Relaxed structures: Mg on InP(110)

The contact is strained to fit the semiconductor's face, in one or more orientations, and the learned potential PET-MAD chose the terminations. DFT then relaxed each cell, with the semiconductor's middle held.

A periodic cell with two interfaces (In29Mg48P37), relaxed in r2SCAN:
114
Lattice="4.1745 5.9036 0 -8.349 5.9036 0 -4.7731 0.6918 37.2333" pbc="T T T"
P -2.087 1.476 1.044
In -8.349 5.904 1.044
In -4.175 5.904 1.044
In 0 5.904 1.044
P -6.262 7.38 1.044
P -2.087 7.38 1.044
In -2.087 2.952 3.131
P -4.174 4.428 3.131
P 0 4.428 3.131
In -6.262 8.855 3.131
In -2.087 8.855 3.131
P -4.174 10.331 3.131
P -2.087 1.476 5.218
In -8.349 5.904 5.218
In -4.174 5.904 5.218
In 0 5.904 5.218
P -6.262 7.38 5.218
P -2.087 7.38 5.218
In -2.137 8.978 7.245
In -2.07 2.967 7.316
P -4.146 4.464 7.297
In -6.211 8.878 7.251
P -4.218 10.407 7.322
P 0.028 4.477 7.407
In -4.074 6.125 9.231
Mg 0.015 6.238 9.299
P -6.373 7.302 9.299
P -2.044 7.681 9.424
Mg -8.456 5.784 9.502
P -1.994 1.718 9.606
Mg 0.194 3.082 9.817
Mg -6.166 3.587 11.29
Mg -2.418 3.459 11.537
P -0.205 4.831 11.543
P -4.248 5.211 11.714
Mg -5.506 7.499 11.697
Mg -2.012 6.568 11.83
Mg 1.754 6.373 11.981
In -4.533 10.316 12.152
Mg -4.574 2.375 13.922
Mg -6.47 5.38 14.13
Mg -3.482 8.426 14.088
Mg -1.533 2.36 14.237
Mg -0.171 5.134 14.238
Mg -6.734 8.471 14.19
Mg -3.326 5.193 14.358
Mg -5.372 11.174 14.706
Mg -5.103 6.981 16.443
Mg -1.971 7.025 16.438
Mg -3.074 1.052 16.524
Mg -4.754 3.857 16.701
Mg -8.254 7.066 16.668
Mg -1.586 3.93 16.816
Mg -6.796 9.743 16.943
Mg -3.655 9.801 16.883
Mg -3.392 5.701 18.853
Mg -6.543 5.714 19.008
Mg -0.264 5.72 18.981
Mg -9.727 5.579 19.061
Mg -2.964 2.527 19.185
Mg -5.039 8.358 19.281
Mg -1.921 8.432 19.261
Mg -8.116 8.522 19.41
Mg -1.723 4.328 21.212
Mg -4.76 4.439 21.208
Mg -7.929 4.22 21.293
Mg -9.461 7.107 21.748
Mg -7.017 10.325 21.733
Mg -4.216 1.537 21.804
Mg -3.237 7.091 21.891
Mg -6.329 7.09 22.019
P -0.771 5.469 23.337
P -8.282 5.536 23.463
Mg -6.148 4.076 23.883
Mg -3.189 4.307 23.889
Mg -4.994 9.118 24.11
Mg -8.69 9.705 25.146
Mg -0.487 7.041 25.352
P -2.479 2.403 25.52
Mg -4.946 6.43 25.473
P -2.817 8.197 25.603
Mg -8.833 6.666 25.657
P -6.775 8.236 25.715
P -0.576 5.262 27.617
Mg -2.681 6.697 27.586
In -6.901 3.846 27.701
In -2.65 3.551 27.767
P -4.698 5.198 27.815
P -8.951 5.298 27.79
In -6.715 9.574 27.839
P -2.651 8.095 29.832
In -8.914 6.606 29.935
In -0.504 6.574 29.914
P -10.99 8.096 29.925
P -6.858 8.12 29.937
In -4.813 6.607 29.967
In -6.86 3.644 32.015
In -2.686 3.644 32.015
P -8.948 5.12 32.015
P -4.773 5.12 32.015
In -6.86 9.547 32.015
P -8.948 11.023 32.015
In -8.948 6.595 34.102
In -4.773 6.595 34.102
In -0.599 6.595 34.102
P -11.035 8.071 34.102
P -6.86 8.071 34.102
P -2.686 8.071 34.102
In -6.86 3.644 36.19
In -2.686 3.644 36.19
P -8.948 5.12 36.19
P -4.773 5.12 36.19
In -6.86 9.547 36.19
P -8.948 11.023 36.19

A periodic cell with two interfaces (In32Mg48P40), relaxed in r2SCAN:
120
Lattice="4.1745 5.9036 0 -8.349 5.9036 0 0.7499 3.7812 39.1037" pbc="T T T"
In -4.174 5.904 1.044
In 0 5.904 1.044
P -6.262 7.379 1.044
P -2.087 7.379 1.044
P 2.087 7.379 1.044
In -4.175 11.807 1.044
In -2.087 2.952 3.131
P -4.174 4.428 3.131
P 0 4.428 3.131
In -6.262 8.855 3.131
In -2.087 8.855 3.131
P -4.174 10.331 3.131
In -4.174 5.904 5.218
In 0 5.904 5.218
P -6.262 7.38 5.218
P -2.087 7.38 5.218
P 2.087 7.38 5.218
In -4.175 11.807 5.218
In -2.186 2.949 7.341
P -4.22 4.461 7.287
In -6.158 8.865 7.275
In -2.145 8.888 7.275
P -4.164 10.434 7.347
P -0.007 4.437 7.415
In -0.12 6.136 9.437
P -6.224 7.468 9.402
P -2.254 7.522 9.441
In -4.296 5.666 9.569
Mg 0.016 2.84 9.712
P 1.956 7.676 9.714
In -3.754 11.257 9.82
In -1.721 9.508 11.084
In -5.659 9.506 11.164
Mg -2.746 3.766 11.361
P 0.017 4.595 11.575
Mg -3.254 7.039 12.04
Mg 1.812 6.464 12.244
P -5.541 7.827 13.117
Mg -2.392 11.408 13.138
Mg 0.133 2.362 13.534
P 1.54 8.654 13.693
Mg -1.384 5.154 13.755
Mg -1.029 8.529 13.866
P -4.76 11.644 13.927
Mg -3.926 6.93 15.062
Mg -5.606 9.529 15.165
P -1.231 10.836 15.36
Mg 1.888 6.756 15.652
Mg 0.95 9.677 16.08
Mg -3.331 12.342 16.085
Mg -0.098 3.658 16.259
Mg -1.15 6.535 16.467
Mg -2.742 9.193 16.465
Mg -1.107 11.131 18.19
Mg -6.168 8.275 18.26
Mg 1.028 5.321 18.412
Mg 3.175 7.713 18.475
Mg -4.314 10.681 18.524
Mg -2.095 4.715 18.689
Mg 0.039 8.211 18.723
Mg -3.052 7.687 18.852
Mg -3.025 12.363 20.726
Mg 0.281 3.452 20.89
Mg -4.193 6.092 20.959
Mg -1.072 6.234 21.036
Mg 2.187 6.307 21.017
Mg -4.967 9.154 21.11
Mg -1.747 9.367 21.125
Mg 1.459 9.293 21.343
Mg -3.51 10.745 23.321
Mg 0.074 7.436 23.421
Mg -6.053 7.468 23.423
Mg 1.575 4.723 23.498
Mg -3.02 7.65 23.453
Mg 3.307 7.67 23.551
Mg -0.257 10.743 23.57
Mg -1.245 4.823 24.749
P 0.912 9.063 25.217
P -7.465 8.731 25.275
Mg -4.902 9.472 25.717
Mg -1.753 9.487 25.716
Mg 0.941 6.692 26.191
Mg -3.322 12.214 26.212
Mg -3.239 7.048 26.781
P -1.145 5.637 27.446
P -5.495 11.443 27.385
P -1.11 11.488 27.481
Mg 0.816 3.945 27.619
Mg 1.098 9.914 27.577
Mg -1.469 9.813 29.279
In 2.862 6.733 29.609
P 0.721 8.356 29.631
P -3.481 14.248 29.648
P -3.346 8.27 29.669
In -1.372 12.879 29.678
In -1.298 6.681 29.773
P -1.342 11.182 31.719
In 0.78 3.767 31.794
In -3.482 9.681 31.815
In 0.789 9.689 31.809
P -5.525 11.208 31.772
P -1.298 5.238 31.851
In -1.337 6.733 33.886
In 2.837 6.733 33.886
P -3.425 8.209 33.886
P 0.75 8.209 33.886
In -1.337 12.637 33.886
P -3.425 14.112 33.886
In 0.75 3.781 35.973
P -1.337 5.257 35.973
In -3.425 9.685 35.973
In 0.75 9.685 35.973
P -5.512 11.161 35.973
P -1.337 11.161 35.973
In -1.337 6.733 38.06
In 2.837 6.733 38.06
P -3.425 8.209 38.06
P 0.75 8.209 38.06
In -1.337 12.637 38.06
P -3.425 14.112 38.06

A periodic cell with two interfaces (In49Mg66P55), relaxed in r2SCAN:
170
Lattice="8.349 0 0 0 11.8072 0 -0.0002 -1.1076 41.5856" pbc="T T T"
In 0 0 1.044
In 4.175 0 1.044
P 2.087 1.476 1.044
P 6.262 1.476 1.044
In 0 5.904 1.044
In 4.175 5.904 1.044
P 2.087 7.379 1.044
P 6.262 7.379 1.044
In 2.087 2.952 3.131
In 6.262 2.952 3.131
P 0 4.428 3.131
P 4.175 4.428 3.131
In 2.087 8.855 3.131
In 6.262 8.855 3.131
P 0 10.331 3.131
P 4.175 10.331 3.131
In 0 0 5.218
In 4.175 0 5.218
P 2.087 1.476 5.218
P 6.262 1.476 5.218
In 0 5.904 5.218
In 4.175 5.904 5.218
P 2.087 7.379 5.218
P 6.262 7.379 5.218
In 6.157 3 7.234
P 4.163 10.201 7.201
In 2.113 3.031 7.271
P 8.299 4.405 7.261
P 4.153 4.538 7.323
P 0.034 10.336 7.346
In 2.063 8.747 7.381
In 6.311 8.801 7.39
In 3.926 0.081 9.018
In 0.059 0.283 9.24
P 6.129 1.466 9.273
In 8.276 5.778 9.382
P 2.105 1.762 9.46
P 2.055 7.343 9.593
P 6.353 7.575 9.647
In 4.304 5.373 9.822
Mg 4.155 8.307 10.866
Mg 0.104 8.726 10.857
Mg 6.146 3.227 11.076
P 3.521 10.718 11.357
Mg 5.727 0.052 11.621
P 8.137 11.166 11.637
P 8.014 4.728 11.679
Mg 2.913 1.487 11.999
Mg 1.807 6.227 12.203
Mg 6.742 6.582 12.868
P 4.18 6.949 13.143
P 5.309 2.062 13.192
Mg 4.112 4.367 13.152
Mg 1.728 10.447 13.233
Mg 7.919 1.281 13.338
In 1.352 3.471 13.417
P 0.536 8.026 13.412
In 4.515 9.638 13.7
Mg 7.239 9.899 13.698
Mg 2.627 8.097 15.399
Mg 7.3 3.908 15.486
Mg 4.253 2.689 15.678
Mg 5.019 6.054 15.675
Mg 2.032 4.91 15.832
Mg 8.018 7.152 15.76
Mg 6.428 0.544 15.898
Mg 1.163 1.654 15.894
Mg 3.373 11.301 15.913
Mg 5.766 9.241 16.246
Mg 0.427 10.398 16.177
Mg 6.143 2.505 18.255
Mg 3.853 4.58 18.333
Mg 6.863 5.688 18.302
Mg 1.56 6.793 18.251
Mg 3.097 1.425 18.403
Mg 0.775 3.556 18.402
Mg 4.532 7.753 18.437
Mg 2.366 9.962 18.505
Mg 0.042 0.36 18.621
Mg 7.63 8.877 18.568
Mg 5.356 11.087 18.587
Mg 5.709 4.293 20.825
Mg 2.629 3.206 20.91
Mg 0.393 5.347 20.928
Mg 3.394 6.349 20.896
Mg 1.139 8.495 20.93
Mg 4.916 1.111 21.003
Mg 8.031 2.173 20.995
Mg 6.413 7.396 20.955
Mg 1.945 0.029 21.12
Mg 4.217 9.643 21.101
Mg 7.242 10.781 21.179
In 6.228 2.584 23.298
Mg 3.892 4.518 23.384
Mg 1.647 6.729 23.416
Mg 4.546 7.666 23.446
Mg 7.465 8.833 23.4
Mg 6.928 5.561 23.468
Mg 2.082 9.907 23.485
Mg 3.061 1.437 23.639
Mg 0.913 3.593 23.572
Mg 5.305 -0.604 23.709
Mg -0.001 0.422 23.988
In 6.416 7.359 25.74
Mg 3.883 9.38 25.802
P 3.989 0.423 25.885
In 0.7 5.722 25.981
Mg 0.118 9.502 26.139
Mg 6.045 2.215 26.208
Mg 3.714 5.96 26.171
Mg 2.316 2.836 26.355
P 8.064 0.193 26.557
Mg 5.801 -0.576 27.542
Mg 2.194 -0.536 27.531
P 4.338 3.8 27.634
P 0.182 3.746 27.742
Mg 6.441 5.167 27.717
In 1.866 8.02 27.945
P 4.211 9.319 28.273
In 6.624 8.301 28.467
Mg 8.245 1.479 28.766
Mg 4.108 2.013 29.438
In 8.211 10.293 29.937
P 1.994 0.479 29.956
P 6.165 0.526 29.981
Mg 4.174 5.107 29.974
In 0.248 4.938 30.091
P 6.4 6.311 30.12
P 2.16 6.546 30.06
Mg 4.082 10.737 30.324
P 4.134 3.371 31.965
P 0.01 3.364 32.132
In 2.055 1.85 32.194
In 6.245 1.909 32.164
In 2.118 7.808 32.241
In 6.291 7.755 32.268
P 4.218 9.227 32.271
P 0.014 9.251 32.286
In 4.15 4.75 34.211
P 2.113 0.378 34.278
P 6.262 0.423 34.261
In 0.009 4.788 34.269
P 6.25 6.22 34.303
P 2.088 6.258 34.285
In 4.207 10.702 34.293
In 8.346 10.757 34.307
In 2.087 1.844 36.368
In 6.262 1.844 36.368
P 0 3.32 36.368
P 4.174 3.32 36.368
In 2.087 7.748 36.368
In 6.262 7.748 36.368
P 0 9.224 36.368
P 4.174 9.224 36.368
P 2.087 0.368 38.455
P 6.262 0.368 38.455
In 0 4.796 38.455
In 4.174 4.796 38.455
P 2.087 6.272 38.455
P 6.262 6.272 38.455
In 0 10.7 38.455
In 4.174 10.7 38.455
In 2.087 1.844 40.542
In 6.262 1.844 40.542
P 0 3.32 40.542
P 4.174 3.32 40.542
In 2.087 7.748 40.542
In 6.262 7.748 40.542
P 0 9.224 40.542
P 4.174 9.224 40.542

A periodic cell with two interfaces (In43Mg55P50), relaxed in r2SCAN:
148
Lattice="8.349 5.9036 0 -8.349 5.9036 0 -4.0015 2.1118 36.474" pbc="T T T"
P -2.087 1.476 1.044
In -8.349 5.904 1.044
In -4.175 5.904 1.044
In 0 5.904 1.044
In 4.175 5.904 1.044
P -6.262 7.38 1.044
P -2.087 7.38 1.044
P 2.087 7.38 1.044
In -2.087 2.952 3.131
In 2.087 2.952 3.131
P -4.175 4.428 3.131
P 0 4.428 3.131
P 4.175 4.428 3.131
In -2.087 8.855 3.131
In 2.087 8.855 3.131
P 0 10.331 3.131
P -2.087 1.476 5.218
In -8.349 5.904 5.218
In -4.174 5.904 5.218
In 0 5.904 5.218
In 4.174 5.904 5.218
P -6.262 7.379 5.218
P -2.087 7.379 5.218
P 2.087 7.379 5.218
P -0.008 4.306 7.174
In 2.163 2.958 7.303
P -4.162 4.369 7.288
In -2.13 8.946 7.263
P 0.021 10.312 7.258
In -2.109 2.833 7.398
P 4.158 4.526 7.369
In 2.084 8.797 7.372
In -0.059 5.85 9.108
In -8.351 5.906 9.309
In -4.141 5.928 9.272
P -6.236 7.417 9.412
P -2.087 7.494 9.351
P -2.13 1.418 9.52
P 2.057 7.416 9.54
In 4.142 5.73 9.716
Mg -0.183 8.124 10.935
Mg 1.957 3.22 11.305
P -0.034 4.648 11.298
P 0.398 10.416 11.416
Mg 2.68 9.115 11.491
Mg -1.437 2.59 11.638
P -4.028 5.272 11.802
Mg -3.169 7.805 11.803
Mg -6.305 6.216 12.071
In -4.072 10.502 12.398
Mg 1.438 5.981 12.915
Mg -1.79 5.259 12.974
Mg -1.152 11.498 13.058
P -7.786 7.749 13.347
P -0.869 7.577 13.352
Mg 4.285 7.236 13.559
Mg -4.259 4.113 14.316
Mg -5.831 9.064 14.487
Mg 1.198 8.694 14.634
Mg -2.483 9.079 14.629
Mg -1.372 2.795 14.89
Mg -7.429 6.324 15.464
Mg -0.847 6.307 15.598
Mg 2.527 5.976 15.744
Mg -4.146 6.742 15.715
Mg -2.462 11.85 15.788
Mg 0.733 4.102 17.111
Mg -5.778 4.412 17.1
Mg -4.139 9.728 17.107
Mg -0.65 9.967 17.081
Mg -2.613 4.459 17.285
Mg 4.26 7.733 17.38
Mg 0.799 7.429 17.801
Mg -9.168 7.562 17.848
Mg -5.864 7.482 18.054
Mg -2.461 7.45 18.123
Mg 2.64 5.465 19.172
Mg -2.495 11.397 19.321
Mg -7.507 5.528 19.53
Mg -0.882 5.405 19.668
Mg 2.573 8.681 19.779
Mg -2.466 2.817 20.182
Mg -4.292 5.527 20.158
Mg -0.717 8.93 20.179
Mg -7.481 8.898 20.271
Mg -4.109 8.935 20.469
Mg 0.919 6.787 21.481
P -4.367 3.321 21.808
Mg 4.048 6.425 21.768
Mg -9.018 6.696 21.818
Mg -2.209 6.902 22.07
Mg 1.478 10.036 22.298
Mg -6.029 7.338 22.478
Mg -1.914 9.721 22.861
Mg -0.025 4.25 23.136
P 2.061 6.129 23.567
P -2.368 12.099 23.628
Mg -4.071 5.04 23.801
Mg 4.015 8.032 24.275
Mg 0.256 7.796 24.527
In -3.724 7.885 24.543
Mg -8.223 5.48 24.653
Mg -4.382 10.759 24.683
P -2.039 3.82 24.782
P 2.157 9.765 24.988
In -6.747 8.567 25.095
Mg -10.24 7.468 25.887
In -1.85 9.966 26.481
P -7.96 6.907 26.861
Mg 2.254 8.074 26.859
P -4.081 12.49 26.916
In -1.932 5.1 26.957
P -3.877 6.747 26.993
P 0.149 6.685 26.975
In -6.306 10.735 26.993
In -5.959 5.321 27.144
P -1.891 3.631 29.107
In 4.439 7.956 29.146
P 2.267 9.486 29.108
P -1.937 9.574 29.121
In 0.047 8.018 29.199
In -8.152 8.051 29.186
In -3.966 8.051 29.188
P -6.07 9.502 29.229
In -6.089 5.064 31.256
In -1.914 5.064 31.256
P -8.176 6.54 31.256
P -4.001 6.54 31.256
P 0.173 6.54 31.256
In -6.089 10.967 31.256
In -1.914 10.967 31.256
P -4.001 12.443 31.256
P -1.914 3.588 33.343
In -8.176 8.015 33.343
In -4.001 8.015 33.343
In 0.173 8.015 33.343
In 4.347 8.015 33.343
P -6.089 9.491 33.343
P -1.914 9.491 33.343
P 2.26 9.491 33.343
In -6.089 5.064 35.43
In -1.914 5.064 35.43
P -8.176 6.54 35.43
P -4.001 6.54 35.43
P 0.173 6.54 35.43
In -6.089 10.967 35.43
In -1.914 10.967 35.43
P -4.001 12.443 35.43
